Relaxed structures: amorphous Si75Ca25 oxynitride with 18% N

A learned potential made each cell by melting and quenching, and DFT then relaxed it at 0 K.

A cell of the glass, with its volume free (Ca10N12O52Si30), relaxed in r2SCAN+rVV10:
104
Lattice="11.2621 0 0 0 11.2621 0 0 0 11.2621" pbc="T T T"
N 10.585 6.938 0.035
O 1.187 0.228 0.225
N 5.506 2.409 0.316
Si 6.775 3.521 0.259
Si 3.767 7.558 0.32
Ca 5.887 0.129 0.444
O 2.856 3.089 0.367
Si 1.061 6.561 0.353
O 0.887 4.943 0.496
Ca 9.726 4.147 0.584
O 6.223 5.01 0.614
O 3.996 9.179 0.782
O 6.732 7.532 1.018
N 0.068 2.542 1.068
Si 1.423 3.534 1.136
O 8.052 10.148 1.053
Si 0.331 0.938 1.473
O 7.748 3.148 1.599
Si 5.826 6.247 1.588
N 4.204 6.656 1.709
O 10.235 0.049 1.825
Si 10.472 7.274 1.797
O 4.079 0.22 1.872
O 0.932 7.208 1.879
Si 4.114 9.932 2.242
Si 9.188 10.106 2.239
N 10.021 8.701 2.391
O 10.041 5.821 2.533
Ca 3.735 2.28 2.644
O 1.964 3.782 2.634
O 1.249 0.68 2.785
O 6.635 1.037 2.825
Ca 1.011 9.543 2.886
O 5.716 9.8 2.907
Si 7.141 2.59 2.99
O 6.416 5.968 3.108
O 3.211 9.168 3.308
O 5.762 3.398 3.391
Ca 2.361 5.849 3.358
O 8.263 10.416 3.576
Si 6.72 10.872 3.656
O 8.292 2.823 4.058
Ca 4.915 7.755 4.129
Si 5.721 4.882 4.162
Si 10.411 5.785 4.197
Ca 0.574 2.052 4.433
O 4.259 5.413 4.432
O 0.439 6.735 4.395
O 3.113 2.408 4.76
O 10.994 4.278 4.755
O 0.684 9.562 5.007
N 9.17 6.255 5.216
O 6.186 11.075 5.173
O 6.743 4.755 5.388
O 9.91 1.383 5.483
Si 8.72 2.397 5.594
O 1.902 0.535 5.973
Si 3.176 1.569 6.063
Si 8.141 5.249 6.066
Si 1.668 10.179 6.066
Ca 10.805 7.77 6.203
O 3.209 9.668 6.195
O 7.286 1.937 6.302
O 4.791 7.552 6.264
Si 10.756 4.287 6.442
N 9.073 3.828 6.55
Si 6.272 0.673 6.582
N 4.643 1.25 6.926
O 0.29 2.914 6.957
O 0.165 5.567 7.14
Si 4.028 8.594 7.133
O 7.589 5.913 7.442
O 2.676 2.408 7.511
O 0.91 9.751 7.464
O 7.364 8.562 7.74
N 6.868 0.028 7.98
O 2.753 7.964 8.038
O 4.908 9.43 8.201
Si 1.158 2.614 8.29
Si 4.037 1.887 8.403
Si 7.901 7.161 8.35
Si 6.482 9.761 8.469
O 9.518 7.308 8.569
Ca 1.91 5.83 8.662
Si 1.636 8.972 8.693
Ca 8.138 1.959 8.755
O 0.944 1.153 8.991
O 4.547 3.226 9.2
O 0.461 7.997 9.18
O 1.318 3.816 9.271
O 2.208 10.081 9.666
N 3.498 1.129 9.876
O 7.39 6.901 9.854
Si 10.267 7.888 9.91
Si 1.934 0.366 10.069
N 6.816 9.518 10.184
O 8.392 0.513 10.342
O 9.623 9.324 10.282
O 7.91 3.542 10.379
O 4.921 7.487 10.39
Si 4.099 2.572 10.718
Si 6.448 7.896 10.719
Si 8.337 10.244 10.698
N 2.358 7.083 10.78

A cell of the glass, with its volume free (Ca9N10O50Si28), relaxed in r2SCAN+rVV10:
97
Lattice="10.8325 0 0 0 10.8325 0 0 0 10.8325" pbc="T T T"
O 8.638 0.198 0.087
O 9.572 3.876 0.058
N 3.388 0.13 0.155
N 5.407 3.207 0.234
O 7.803 5.584 0.383
O 3.526 5.302 0.461
O 6 10.053 0.528
Ca 0.609 3.017 0.77
O 9.541 7.743 1.04
Si 8.194 6.917 1.232
N 6.801 7.873 1.18
O 7.297 1.94 1.532
Si 8.317 0.638 1.573
Si 5.794 2.633 1.722
Si 3.513 0.611 1.782
Si 3.111 5.888 1.902
O 2.035 1.37 1.997
Si 6.487 9.355 1.958
Ca 8.584 3.925 2.142
O 1.592 5.316 2.141
O 3.175 7.52 2.101
O 0.462 9.749 2.064
O 9.608 1.231 2.34
O 4.786 1.46 2.299
O 7.648 10.31 2.556
Si 1.41 10.828 2.733
O 8.36 6.204 2.769
O 6.186 3.729 2.931
N 3.02 10.203 2.883
O 4.151 5.302 2.956
N 10.789 3.342 3.062
O 5.319 9.095 3.063
Ca 10.476 7.915 3.195
Si 3.687 8.661 3.163
Si 0.908 4.659 3.534
Si 10.393 1.833 3.665
Si 5.313 4.758 3.924
O 0.731 0.692 4.048
O 6.212 6.123 4.223
N 0.094 5.871 4.32
Si 7.772 6.484 4.287
O 2.202 4.142 4.363
O 8.151 8.044 4.537
O 3.382 8.299 4.678
N 9.378 1.796 4.998
O 6.569 1.418 5.125
Ca 5.534 10.292 5.207
N 4.763 4.233 5.391
O 8.48 5.511 5.369
O 10.427 8.996 5.378
Si 3.139 4.042 5.647
Si 7.977 1.094 5.708
Si 10.121 5.421 5.692
Si 8.894 8.876 5.822
Ca 1.859 9.758 5.835
O 8.099 10.299 5.879
O 3.77 0.106 6.345
O 2.629 2.689 6.378
O 10.239 3.942 6.39
Ca 4.237 7.113 6.384
Si 9.845 2.398 6.523
O 5.909 8.646 6.649
O 2.755 5.241 6.787
O 10.582 6.361 6.93
O 0.292 1.653 7.204
O 8.424 1.842 7.196
N 8.492 7.985 7.258
O 2.325 8.185 7.326
Ca 5.987 4.013 7.511
Si 1.717 2.307 7.648
O 6.151 6.296 7.631
Si 6.795 7.775 7.666
Si 4.147 0.607 7.828
O 5.406 1.59 8.084
Si 9.698 7.09 8.059
Si 2.452 4.943 8.362
N 2.661 1.225 8.521
O 1.398 3.705 8.479
Si 1.604 7.828 8.684
O 4.34 10.045 8.719
O 10.8 8.083 8.806
O 3.893 4.389 8.977
O 7.609 3.832 9.094
O 9.183 5.997 9.111
O 1.916 6.271 9.1
O 6.829 8.351 9.239
Ca 7.08 1.688 9.618
O 2.06 8.905 9.856
Si 8.562 4.755 9.977
Si 3.571 9.543 10.041
Si 2.343 1.261 10.18
O 0.782 1.046 10.446
O 4.448 8.246 10.515
Si 4 3.902 10.579
Si 6.047 8.531 10.602
O 2.746 2.808 10.746
Ca 10.553 9.733 10.738

A cell of the glass, with its volume free (Ca10N12O52Si30), relaxed in r2SCAN+rVV10:
104
Lattice="10.9949 0 0 0 10.9949 0 0 0 10.9949" pbc="T T T"
O 8.782 8.736 0.008
N 3.871 6.938 0.114
O 7.156 10.719 0.146
O 4.816 9.499 0.151
Si 5.389 7.871 0.347
N 9.674 2.05 0.628
O 4.628 3.766 0.554
Ca 2.357 8.801 0.616
Si 10.26 3.633 0.907
Si 2.749 5.873 0.893
N 2.771 1.89 0.956
Ca 0.624 0.583 1.098
O 1.429 6.727 1.195
O 5.282 0.832 1.41
N 6.276 7.309 1.584
Si 9.19 8.881 1.649
O 6.557 4.373 1.686
O 9.876 7.476 1.838
O 9.908 10.304 1.773
O 9.223 4.463 1.896
O 0.552 3.524 1.984
Ca 8.183 0.593 2.09
Si 3.949 1.53 2.102
Si 4.933 4.315 2.203
O 3.543 5.291 2.227
O 1.694 9.945 2.31
Si 7.855 4.239 2.648
O 7.891 9.187 2.648
Si 6.489 8.315 2.846
O 4.572 2.848 2.928
O 5.321 9.466 2.869
Ca 0.081 6.327 3.122
O 7.693 2.685 3.193
O 0.99 1.228 3.363
Si 0.857 2.877 3.447
N 3.525 0.47 3.534
Si 1.895 10.831 3.6
O 5.329 5.084 3.794
O 7.923 5.318 3.849
O 6.068 0.696 3.932
O 1.99 7.373 4.037
Si 4.9 10.508 4.025
O 2.095 3.543 4.212
O 10.471 3.127 4.296
Si 7.073 1.831 4.427
N 6.456 7.578 4.446
Si 6.552 5.9 4.52
Ca 3.153 5.518 4.643
O 8.364 0.911 4.808
Si 1.195 8.23 5.149
N 1.357 10.081 5.094
O 10.697 7.645 5.214
Ca 3.681 2.209 5.304
O 6.289 2.764 5.451
N 4.875 9.707 5.485
Si 6.198 8.706 5.749
O 7.596 9.558 5.845
Si 10.614 3.123 5.933
O 6.627 5.345 6.062
Si 8.381 10.906 6.116
O 0.493 1.683 6.21
Si 0.452 0.034 6.273
O 0.109 4.531 6.431
O 9.915 10.551 6.384
O 9.084 2.926 6.516
Si 5.929 3.955 6.535
N 4.276 4.027 6.628
O 2.02 7.82 6.556
Ca 9.917 6.375 6.963
O 3.909 1.048 7.206
O 6.089 7.907 7.167
Ca 3.449 9.753 7.248
O 7.723 0.85 7.288
Si 8.11 2.379 7.657
O 1.106 10.525 7.685
O 6.795 3.375 7.837
O 2.327 5.346 7.803
Si 1.901 6.912 7.934
Si 3.549 4.304 8.12
O 8.317 6.856 8.455
Si 7.043 7.809 8.526
O 0.473 7.068 8.591
O 3.256 7.604 8.626
Si 3.945 1.339 8.798
O 7.513 9.371 8.795
O 4.633 5.241 8.975
O 8.763 2.509 9.126
N 3.384 2.948 9.195
Si 1.219 0.007 9.252
O 2.832 0.222 9.354
O 0.362 1.406 9.512
Si 4.384 6.754 9.49
O 9.284 0.055 9.708
N 5.337 1.055 9.699
N 5.877 7.481 9.721
Si 9.777 1.574 10.024
Si 8.194 9.958 10.115
Ca 6.289 3.331 10.17
O 0.887 9.937 10.381
Ca 10.263 6.742 10.54
O 10.456 4.568 10.651
Si 3.166 3.193 10.941
O 2.341 4.611 10.94
Si 5.515 0.02 10.989

A cell of the glass, with its volume free (Ca10N12O52Si30), relaxed in r2SCAN+rVV10:
104
Lattice="11.1682 0 0 0 11.1682 0 0 0 11.1682" pbc="T T T"
N 5.423 8.776 0.085
Si 2.099 3.669 0.189
O 5.526 1.399 0.587
O 10.061 0.186 0.832
Si 4.535 7.515 0.773
Si 7.108 1.142 0.957
N 0.734 2.789 0.963
O 5.559 3.849 1.068
O 1.077 9.441 1.142
O 5.448 6.428 1.54
O 3.155 11.006 1.523
N 7.333 10.82 1.568
O 2.907 3.722 1.788
Ca 5.245 10.185 1.853
Si 2.441 9.618 2.022
O 7.452 2.434 2.087
N 3.516 8.281 2.093
O 7.699 7.133 2.481
Si 0.257 3.092 2.576
O 9.811 3.119 2.648
Si 6.034 3.415 2.558
Ca 3.165 1.64 2.945
Si 6.286 6.427 2.909
Ca 10.88 10.92 2.865
O 0.833 4.633 3.029
O 9.07 9.294 3.005
Si 2.482 4.555 3.107
Si 7.972 10.527 3.077
O 3.382 5.839 3.186
Si 8.671 2.227 3.332
O 5.29 2.269 3.412
N 6.484 4.793 3.493
Si 8.851 7.722 3.52
O 1.849 10.044 3.491
N 0.881 1.93 3.638
O 10.168 6.9 3.63
Si 3.615 7.38 3.658
N 8.773 0.648 3.776
O 6.586 10.003 3.944
N 5.356 7.466 3.984
O 2.717 3.647 4.449
O 8.104 3.035 4.617
N 2.426 7.699 4.766
Si 6.358 8.583 4.83
N 7.898 7.9 4.962
Si 1.838 9.22 4.962
Si 1.449 2.694 5.067
Si 7.134 4.31 5.057
Ca 0.303 6.002 5.108
O 0.219 9.27 5.301
Ca 6.394 1.416 5.512
O 8.079 5.388 5.799
O 2.323 1.596 5.893
O 0.408 3.582 5.905
O 2.748 10.208 5.881
O 6.191 3.593 6.123
O 5.748 9.051 6.245
Si 8.359 6.943 6.312
N 9.99 7.16 6.635
Si 10.525 8.72 6.629
Si 3.106 0.411 6.676
O 4.659 0.72 6.858
O 9.243 9.734 6.877
O 8.155 1.026 7.385
O 7.136 7.187 7.446
Ca 10.142 2.877 7.502
O 10.76 0.455 7.694
Si 6.096 8.474 7.749
O 0.5 9.14 7.769
Si 9.164 11.031 7.819
O 2.202 0.203 8.085
Ca 6.591 4.563 8.189
Si 0.759 10.638 8.295
O 8.857 4.366 8.469
O 4.715 5.437 8.533
N 4.634 8.172 8.621
O 6.852 9.577 8.651
Ca 6.228 0.747 8.76
O 2.299 6.542 8.755
O 11.032 5.643 9.116
Si 3.911 6.646 9.083
O 9.142 10.658 9.451
O 5.864 2.892 9.616
Si 9.497 5.286 9.643
O 4.552 10.907 9.699
O 1.248 3.151 9.849
O 10.274 1.807 9.888
Si 1.168 6.208 9.861
Si 4.493 9.318 9.924
O 0.716 10.439 9.933
O 8.61 6.514 10.124
Ca 2.697 0.69 10.396
O 2.855 9.224 10.407
O 0.662 7.654 10.488
Ca 7.773 8.485 10.538
Si 9.432 0.619 10.634
Si 11.005 3.024 10.697
Si 1.284 9.09 10.723
O 7.938 1.345 10.757
O 3.488 2.826 10.829
O 3.832 6.696 10.754
O 9.926 4.21 10.859
Si 5.122 2.867 11.002
O 1.732 5.261 11.096

A cell of the glass, with its volume free (Ca10N10O51Si28), relaxed in r2SCAN+rVV10:
99
Lattice="10.9839 0 0 0 10.9839 0 0 0 10.9839" pbc="T T T"
Si 7.391 8.435 0.036
Ca 10.303 7.884 0.177
O 6.392 7.157 0.322
Si 7.041 3.688 0.381
Ca 1.023 5.22 0.444
O 3.714 9.052 0.371
N 5.461 4.455 0.53
O 1.687 7.522 0.686
O 10.08 0.769 0.768
O 7.983 4.954 0.846
Si 5.032 9.922 0.799
N 4.689 0.541 0.867
N 7.655 2.238 0.976
Si 3.731 4.142 0.97
O 10.151 3.505 1.12
O 8.395 8.867 1.205
Si 9.277 2.103 1.33
O 3.293 2.642 1.521
O 10.265 6.115 1.616
Si 9.347 4.849 1.726
Ca 1.973 9.834 1.688
O 3.48 5.228 2.145
Si 4.202 1.462 2.207
O 5.536 9.285 2.212
O 0.023 9.354 2.633
Ca 9.032 10.315 2.716
O 9.463 1.763 2.961
O 3.299 0.357 3.197
N 5.26 2.278 3.185
O 8.933 4.365 3.242
Ca 5.636 4.57 3.234
O 6.932 0.198 3.627
Si 6.154 9.738 3.623
O 7.482 8.813 3.937
Si 9.024 2.938 4.017
O 5.977 6.647 4.023
N 2.272 9.059 4.067
Si 0.607 9.194 4.141
Si 6.316 1.633 4.229
Ca 3.542 6.782 4.183
O 7.536 2.675 4.536
Si 3.323 10.31 4.525
Si 7.099 7.451 4.765
N 4.914 9.603 4.753
O 10.82 5.503 4.886
O 0.122 10.563 4.944
O 4.324 4.656 4.983
O 10.702 8.087 4.952
O 10.048 2.871 5.242
O 8.449 6.673 5.189
O 1.818 3.497 5.33
Si 10.031 6.77 5.514
O 5.813 1.31 5.74
Si 0.879 4.738 5.852
O 3.091 0.032 6.008
Si 3.182 4.262 5.969
O 2.16 5.738 6.084
O 6.601 8.127 6.226
O 4.072 7.511 6.305
Si 5.048 8.745 6.25
Si 10.911 10.837 6.516
Si 10.458 2.677 6.808
O 9.277 10.847 6.781
O 0.443 1.366 6.879
O 10.086 6.692 7.159
Si 5.904 1.85 7.258
O 6.444 3.397 7.303
N 0.073 4.197 7.287
Si 3.808 0.055 7.526
O 3.402 4.003 7.517
O 0.551 9.723 7.503
O 4.853 9.752 7.508
O 9.148 2.342 7.679
Si 8.686 0.818 7.956
O 7.086 0.872 7.997
Ca 7.734 7.232 7.965
N 4.558 1.425 8.137
O 8.488 4.991 8.125
Ca 3.501 6.288 8.065
Si 10.12 5.353 8.197
Si 6.972 4.376 8.496
O 2.588 10.839 8.613
Si 1.518 9.611 8.83
N 6.054 5.723 8.93
Ca 2.594 2.535 9.079
N 2.246 8.157 9.104
O 9.242 0.339 9.395
O 10.654 5.769 9.625
O 7.146 3.335 9.744
O 0.557 1.811 9.753
O 8.348 8.159 9.758
Si 10.669 0.596 10.205
Ca 6.346 1.015 10.236
O 0.537 10.12 10.164
O 4.017 6.64 10.391
Si 5.539 5.99 10.533
O 2.824 4.23 10.607
Si 2.878 7.815 10.614
O 6.284 9.676 10.718

A cell of the glass, with its volume free (Ca10N12O52Si30), relaxed in r2SCAN+rVV10:
104
Lattice="11.1799 0 0 0 11.1799 0 0 0 11.1799" pbc="T T T"
Ca 1.673 2.047 0.032
O 2.817 9.601 0.226
Si 5.023 5.861 0.256
O 1.243 7.292 0.479
Ca 5.483 1.996 0.836
Si 7.78 7.084 0.818
O 3.488 0.894 0.898
O 5.326 10.194 0.9
O 8.817 3.292 1.23
Si 6.88 9.862 1.229
Si 3.752 10.519 1.16
O 8.7 5.927 1.505
O 10.973 4.787 1.679
O 4.909 5.997 1.841
N 7.194 8.256 1.895
Si 9.4 4.56 2.076
O 7.389 11.123 2.153
O 1.53 3.207 2.267
N 4.514 3.35 2.394
Ca 2.07 7.82 2.443
O 3.364 9.827 2.634
O 2.613 5.477 2.691
Si 4.19 4.907 2.842
Si 1.046 4.845 2.893
O 5.241 0.928 3.081
O 0.419 6.402 3.355
Si 6.552 0.082 3.587
O 9.178 4.424 3.633
Si 7.114 8.49 3.589
Si 4.447 2.259 3.68
N 5.893 9.664 3.704
Si 1.579 2.569 3.787
O 0.366 1.46 3.887
Si 4.274 9.457 3.94
O 8.464 9.236 4.054
O 4.045 7.851 4.255
N 4.928 5.255 4.364
O 1.1 8.596 4.443
N 2.993 2.023 4.46
N 0.964 4.061 4.473
O 6.672 7.294 4.608
Si 0.178 7.304 4.726
O 5.665 2.653 4.76
N 7.397 0.399 4.962
Si 5.105 6.813 5.028
O 3.695 10.365 5.124
O 10.067 11.08 5.132
Si 10.626 1.434 5.243
Si 8.974 4.034 5.213
Si 8.574 10.421 5.189
O 9.4 2.464 5.293
Si 5.892 4.16 5.304
O 9.889 7.398 5.269
N 7.468 4.484 5.741
Ca 1.198 10.42 5.651
Si 0.578 4.826 5.937
O 1.045 6.408 5.892
O 10.128 4.778 6.158
O 0.517 1.466 6.469
Ca 8.216 6.887 6.532
O 8.514 9.609 6.612
Ca 6.685 1.655 6.746
O 5.028 3.971 6.748
N 4.902 6.775 6.673
Si 4.08 10.569 6.722
Ca 2.831 2.39 6.829
O 4.417 0.916 7.022
O 5.419 9.702 7.107
O 1.42 4.25 7.206
Ca 2.6 7.573 7.228
O 2.752 9.889 7.346
O 11.133 9.823 7.413
Si 4.957 5.388 7.593
Si 9.651 9.462 7.797
O 8.64 1.506 8.032
O 3.549 5.267 8.377
O 6.325 5.315 8.525
O 9.214 8.025 8.499
Ca 11.079 0.835 8.596
Si 2.067 4.577 8.737
Si 5.786 9.883 8.691
O 6.545 0.159 8.874
O 6.808 8.692 9.094
Si 8.106 0.579 9.218
N 9.133 10.365 9.201
O 2.264 3.087 9.294
O 2.315 8.306 9.375
N 1.289 5.815 9.513
O 4.369 10.023 9.457
O 1.775 0.004 9.633
Si 2.734 9.895 9.742
Si 8.316 8.92 9.822
Si 6.78 4.96 10.032
O 8.185 4.145 10.089
O 10.464 2.481 10.396
Si 2.164 6.974 10.377
O 7.935 1.547 10.595
Si 8.969 2.818 10.83
O 5.416 4.298 10.8
O 3.722 6.548 10.792
Ca 10.651 6.197 10.903
O 8.846 7.728 10.91
N 6.605 6.378 10.999
O 7.681 9.905 11.054
